Relaxed surfaces of Ta5Au (Cmmm)

Miller indices refer to the conventional cell with roughly a = 3.4 Å, b = 13.6 Å, c = 4.7 Å. A slab's termination, or an adsorbate's site, needn't be the most stable one. Unless it was free, the lattice is the bulk crystal's, which may come from another functional.

A (010) slab (2 Au and 10 Ta atoms), relaxed in r2SCAN with the first 4 atoms held:
12
Lattice="3.4409 0 0 0 4.6106 0 0 0 26.1119" pbc="T T F"
Ta 0 0 11.94
Au 1.72 2.305 11.94
Ta 1.72 0 14.172
Ta 0 2.305 14.184
Ta 1.72 2.305 7.485
Ta 0 0 7.58
Ta 0 2.305 9.647
Ta 1.72 0 9.754
Ta 0 0 16.448
Ta 1.72 2.305 16.472
Ta 1.72 0 18.548
Au 0 2.305 18.651

A (001) slab (3 Au and 15 Ta atoms), relaxed in r2SCAN with the first 6 atoms held:
18
Lattice="3.4409 0 0 -1.7204 6.7222 0 0 0 26.4266" pbc="T T F"
Au 1.72 0 12.061
Ta 0 2.244 12.061
Ta 1.72 4.478 12.061
Ta 0 0 14.366
Ta 1.72 2.233 14.366
Ta 0 4.49 14.366
Au 1.72 0 7.471
Ta 0 2.282 7.546
Ta 1.72 4.44 7.546
Ta 0 0 9.682
Ta 1.72 2.243 9.758
Ta 0 4.479 9.758
Au 1.72 0 16.68
Ta 0 2.228 16.667
Ta 1.72 4.494 16.667
Ta 0 0 18.94
Ta 1.72 2.241 18.876
Ta 0 4.481 18.876

A (131) slab (5 Au and 25 Ta atoms), relaxed in r2SCAN:
30
Lattice="5.753 0 0 -2.6661 7.8929 0 0 0 24.3029" pbc="T T F"
Au 4.75 1.372 7.487
Ta 2.943 3.987 7.542
Ta -1.685 6.502 7.495
Ta 1.195 6.552 7.495
Ta 1.854 1.314 7.571
Ta 0.169 3.961 7.554
Ta -2.547 7.859 9.7
Ta 1.028 2.623 9.835
Ta 3.881 2.633 9.802
Ta -0.816 5.255 9.793
Ta 2.052 5.266 9.825
Au 0.352 7.884 9.813
Ta 1.866 1.182 12.139
Ta 4.751 1.178 12.12
Ta -0.027 3.824 12.183
Ta 2.858 3.82 12.164
Au -1.848 6.448 12.151
Ta 1.029 6.448 12.151
Ta 0.843 2.37 14.501
Ta 3.696 2.379 14.468
Au 1.706 5.011 14.49
Ta 0.006 7.63 14.478
Ta 2.874 7.641 14.51
Ta -1.148 5.037 14.603
Ta 4.555 1.042 16.749
Ta 2.87 3.689 16.732
Ta 1.781 1.016 16.761
Au -0.026 3.63 16.816
Ta 0.862 6.343 16.808
Ta -2.01 6.394 16.808

A (151) slab (12 Au and 60 Ta atoms), relaxed in r2SCAN:
72
Lattice="5.753 0 0 -1.2164 19.2578 0 0 0 26.451" pbc="T T F"
Au 1.414 19.254 7.573
Ta 4.286 19.19 7.702
Ta 0.813 2.511 8.22
Ta 3.823 2.464 8.204
Ta 3.074 12.145 8.263
Ta 0.204 12.221 8.296
Ta 2.018 4.96 8.78
Ta 4.889 5.026 8.77
Ta 1.421 14.625 8.821
Ta 4.305 14.611 8.765
Au -0.158 17.14 9.101
Au 0.118 7.656 9.344
Ta 2.664 17.32 9.278
Ta 2.968 7.554 9.422
Ta 1.295 10.171 9.945
Ta 1.761 0.54 10.046
Ta 4.119 10.189 9.998
Ta 4.688 0.584 10.108
Ta 2.851 3.115 10.666
Ta -0.021 3.17 10.718
Ta 2.254 12.745 10.715
Ta -0.624 12.768 10.724
Ta 1.103 5.737 11.212
Ta 0.44 15.309 11.3
Au 3.331 15.355 11.261
Au 3.983 5.661 11.352
Ta 4.923 8.249 11.891
Ta 2.091 8.254 11.928
Ta 1.502 17.844 11.903
Ta 4.388 17.863 11.892
Ta 0.8 1.161 12.614
Ta 3.66 1.155 12.637
Ta 0.199 10.756 12.551
Ta 3.079 10.786 12.629
Au 1.852 3.756 13.187
Ta 4.12 13.367 13.195
Ta 4.72 3.673 13.256
Au 1.235 13.284 13.264
Ta 0.008 6.254 13.822
Ta -0.573 15.885 13.814
Ta 2.287 15.88 13.837
Ta 2.888 6.284 13.9
Ta 0.996 8.787 14.523
Ta 0.368 18.454 14.548
Ta 3.917 8.792 14.56
Ta 3.235 18.435 14.559
Au 4.857 11.38 15.099
Ta 2.647 1.731 15.151
Au 5.509 1.686 15.19
Ta 1.984 11.303 15.239
Ta 0.833 4.296 15.736
Ta 3.711 4.272 15.727
Ta 3.108 13.87 15.733
Ta 0.236 13.926 15.785
Ta 4.152 16.456 16.343
Ta 1.326 16.5 16.405
Ta 1.792 6.87 16.506
Ta 4.721 6.852 16.453
Ta 0.119 9.486 17.029
Au 2.969 9.385 17.107
Ta -0.793 18.978 17.173
Au 2.028 19.158 17.35
Ta 1.666 2.415 17.63
Ta 4.535 2.43 17.686
Ta 3.951 12.015 17.681
Ta 1.069 12.081 17.671
Ta 2.883 4.82 18.155
Ta 0.012 4.896 18.188
Ta 2.274 14.53 18.231
Ta -0.736 14.576 18.247
Ta 3.337 17.109 18.749
Au 0.456 17.044 18.878
